Relaxed structures: Ibam Ba2ZnAs2(110) on P-4m2 InGaAs2(100) [zincblende (110)]

2 cells of Ba2ZnAs2(110) on 4 of InGaAs2(100), with [1-1-1] along [010]; the film is strained by +4.3% and −5.0% in the plane and +0.3% along its normal. The learned potential PET-MAD placed the film on the substrate, for up to three pairs of terminations. DFT then relaxed up to 6 Å on each side of the interface, with the rest of the substrate held and the rest of the film rigid, and the same atoms of each slab alone.

The strained slab of Ibam Ba2ZnAs2(110) alone (32 As, 32 Ba and 16 Zn atoms), relaxed in r2SCAN+rVV10:
80
Lattice="-8.2574 0 0 -4.1287 -11.8581 0 0 0 38.4" pbc="T T F"
Ba -6.787 -8.939 7.425
Ba -4.722 -3.01 7.425
As -5.724 -5.984 8.103
As -3.659 -0.056 8.103
Ba -2.709 -7.096 9.002
Ba -0.645 -1.168 9.002
As -4.413 -9.785 9.463
As -2.349 -3.856 9.463
Zn -6.73 -10.664 10.039
Zn -4.667 -4.735 10.039
Zn -5.706 -7.604 10.06
Zn -3.641 -1.675 10.06
As -8.072 -8.443 10.492
As -6.008 -2.514 10.492
Ba -9.819 -11.097 10.844
Ba -7.755 -5.168 10.845
As -4.539 -6.403 11.939
As -2.474 -0.474 11.939
Ba -5.501 -9.411 12.73
Ba -3.437 -3.482 12.73
Ba -9.914 -7.652 13.377
Ba -7.85 -1.723 13.377
As -10.861 -10.663 14.207
As -8.796 -4.734 14.207
Ba -5.653 -5.937 15.114
Ba -3.589 -0.008 15.114
As -7.385 -8.577 15.559
As -5.32 -2.648 15.559
Zn -9.704 -9.421 16.108
Zn -8.714 -6.406 16.143
Zn -7.64 -3.492 16.108
Zn -6.65 -0.477 16.143
As -2.777 -7.25 16.69
As -0.713 -1.321 16.69
Ba -4.512 -9.889 17.135
Ba -2.448 -3.96 17.135
As -9.625 -11.092 18.045
As -7.561 -5.163 18.045
Ba -8.503 -8.18 18.873
Ba -6.439 -2.251 18.873
Ba -4.659 -6.42 19.52
Ba -2.595 -0.491 19.52
As -5.605 -9.431 20.35
As -3.541 -3.502 20.35
Ba -10.72 -10.635 21.258
Ba -8.655 -4.706 21.258
As -10.387 -7.345 21.702
As -8.323 -1.416 21.702
Zn -5.524 -11.103 22.286
Zn -4.449 -8.189 22.251
Zn -3.459 -5.174 22.286
Zn -2.385 -2.26 22.251
As -5.779 -6.018 22.833
As -3.715 -0.089 22.833
Ba -7.514 -8.658 23.279
Ba -5.45 -2.729 23.279
As -4.37 -9.861 24.188
As -2.305 -3.932 24.188
Ba -3.248 -6.948 25.016
Ba -1.183 -1.019 25.016
Ba -9.726 -11.118 25.664
Ba -7.661 -5.189 25.664
As -8.626 -8.196 26.46
As -6.562 -2.267 26.46
Ba -5.411 -9.428 27.509
Ba -3.347 -3.499 27.509
As -5.11 -6.148 27.905
As -3.046 -0.219 27.905
Zn -7.462 -7 28.33
Zn -5.398 -1.071 28.33
Zn -8.492 -9.856 28.355
Zn -6.428 -3.927 28.355
As -10.815 -10.735 28.938
As -8.75 -4.806 28.938
Ba -10.461 -7.496 29.402
Ba -8.397 -1.567 29.402
As -7.463 -8.599 30.3
As -5.398 -2.67 30.3
Ba -8.465 -11.579 30.988
Ba -6.401 -5.65 30.988

The interface (80 As, 32 Ba, 24 Ga, 24 In and 16 Zn atoms), relaxed in r2SCAN+rVV10:
176
Lattice="-8.2574 0 0 -4.1287 -11.8581 0 0 0 61.44" pbc="T T F"
As -10.328 -7.756 6.586
As -6.199 -7.756 6.586
As -6.199 -1.827 6.586
As -2.07 -1.827 6.586
In -8.263 -6.349 7.224
In -4.135 -6.349 7.224
In -8.263 -0.42 7.224
In -4.135 -0.42 7.224
As -8.257 -10.253 8.832
As -4.128 -10.253 8.832
Ga -10.32 -8.88 8.786
Ga -6.192 -8.88 8.786
As -8.257 -4.324 8.832
As -4.128 -4.324 8.832
Ga -6.192 -2.951 8.786
Ga -2.063 -2.951 8.786
As -10.321 -7.551 10.901
As -6.192 -7.551 10.901
In -8.256 -5.935 10.925
In -4.128 -5.935 10.925
As -6.192 -1.622 10.901
As -2.064 -1.622 10.901
In -8.256 -0.006 10.925
In -4.128 -0.006 10.925
As -8.257 -10.256 12.974
As -4.129 -10.256 12.974
Ga -10.322 -8.893 12.974
Ga -6.193 -8.893 12.974
As -8.257 -4.327 12.974
As -4.129 -4.327 12.974
Ga -6.193 -2.965 12.974
Ga -2.064 -2.965 12.974
As -10.322 -7.531 15.038
As -6.193 -7.531 15.038
In -8.257 -5.929 15.038
In -4.129 -5.929 15.038
As -6.193 -1.602 15.038
As -2.064 -1.602 15.038
In -4.129 0 15.038
In 0 0 15.038
As -8.257 -10.256 17.102
As -4.129 -10.256 17.102
Ga -10.322 -8.893 17.102
Ga -6.193 -8.893 17.102
As -8.257 -4.327 17.102
As -4.129 -4.327 17.102
Ga -6.193 -2.965 17.102
Ga -2.064 -2.965 17.102
As -10.322 -7.531 19.167
As -6.193 -7.531 19.167
In -8.257 -5.929 19.167
In -4.129 -5.929 19.167
As -6.193 -1.602 19.167
As -2.064 -1.602 19.167
In -4.129 0 19.167
In 0 0 19.167
As -8.257 -10.256 21.231
As -4.129 -10.256 21.231
Ga -10.322 -8.893 21.231
Ga -6.193 -8.893 21.231
As -8.257 -4.327 21.231
As -4.129 -4.327 21.231
Ga -6.193 -2.965 21.231
Ga -2.064 -2.965 21.231
As -10.322 -7.531 23.295
As -6.193 -7.531 23.295
In -8.257 -5.929 23.295
In -4.129 -5.929 23.295
As -6.193 -1.602 23.295
As -2.064 -1.602 23.295
In -4.129 0 23.295
In 0 0 23.295
As -8.213 -10.217 25.323
Ga -10.296 -8.901 25.309
Ga -2.092 -3.001 25.297
As -4.101 -10.256 25.387
Ga -6.155 -8.835 25.437
As -8.287 -4.383 25.421
As -4.178 -4.346 25.368
Ga -6.239 -2.986 25.365
As -2.075 -1.465 27.249
As -10.329 -7.466 27.31
In -8.409 -11.791 27.367
In -4.144 -5.902 27.479
As -6.158 -1.704 27.474
In -8.158 -0.025 27.461
As -6.212 -7.567 27.644
In -8.212 -5.878 27.629
Ga -1.8 -3.423 28.627
Ga -10.624 -9.252 28.88
As -4.323 -10.451 29.649
As -8.679 -10.42 29.588
Ga -6.505 -9.198 29.64
As -3.727 -4.393 29.612
Ga -5.835 -2.958 29.662
As -8.096 -4.218 29.76
Ba -2.799 -0.821 30.739
Ba -5.919 -6.093 31.252
As -6.989 -8.945 32.083
As -5.225 -2.746 32.09
Ba -1.782 -4.296 32.688
Ba -3.709 -10.191 32.871
As -3.509 -6.827 33.432
As -1.422 -1.01 33.516
Zn -6.96 -10.769 33.83
Zn -5.757 -7.747 33.935
Zn -4.867 -4.701 33.939
Zn -3.846 -1.587 33.89
As -7.206 -5.514 34.397
As -9.297 -11.375 34.612
Ba -8.905 -8.151 34.872
Ba -6.916 -2.241 34.929
As -3.786 -3.389 35.744
As -5.812 -9.411 35.781
Ba -4.728 -6.434 36.661
Ba -2.663 -0.505 36.661
Ba -11.205 -10.604 37.308
Ba -9.141 -4.675 37.308
As -10.087 -7.686 38.138
As -8.023 -1.756 38.138
Ba -6.944 -8.889 39.045
Ba -4.88 -2.96 39.045
As -8.676 -11.529 39.49
As -6.612 -5.6 39.49
Zn -8.931 -6.443 40.039
Zn -6.867 -0.514 40.039
Zn -10.006 -9.358 40.074
Zn -7.941 -3.429 40.074
As -4.068 -10.202 40.621
As -2.004 -4.273 40.621
Ba -3.739 -6.912 41.067
Ba -1.675 -0.983 41.067
As -8.852 -8.115 41.976
As -6.787 -2.186 41.976
Ba -9.794 -11.131 42.804
Ba -7.73 -5.202 42.804
Ba -5.95 -9.372 43.452
Ba -3.886 -3.443 43.452
As -4.832 -6.454 44.281
As -2.768 -0.525 44.281
Ba -9.946 -7.657 45.189
Ba -7.882 -1.728 45.189
As -11.678 -10.297 45.634
As -9.614 -4.368 45.634
Zn -5.74 -11.141 46.183
Zn -4.75 -8.126 46.218
Zn -3.676 -5.212 46.183
Zn -2.686 -2.197 46.218
As -7.07 -8.97 46.765
As -5.006 -3.041 46.765
Ba -8.805 -11.61 47.21
Ba -6.741 -5.681 47.21
As -3.596 -6.883 48.119
As -1.532 -0.954 48.119
Ba -4.539 -9.899 48.948
Ba -2.474 -3.97 48.948
Ba -8.952 -8.14 49.595
Ba -6.888 -2.211 49.595
As -9.917 -11.148 50.391
As -7.853 -5.219 50.391
Ba -4.638 -6.451 51.44
Ba -2.574 -0.522 51.44
As -6.401 -9.1 51.837
As -4.337 -3.171 51.837
Zn -8.753 -9.952 52.261
Zn -7.719 -6.879 52.287
Zn -6.689 -4.023 52.261
Zn -5.654 -0.95 52.287
As -10.041 -7.758 52.869
As -7.977 -1.829 52.869
Ba -11.752 -10.448 53.334
Ba -9.688 -4.519 53.334
As -8.754 -11.551 54.231
As -6.689 -5.622 54.231
Ba -7.692 -8.602 54.92
Ba -5.627 -2.672 54.92
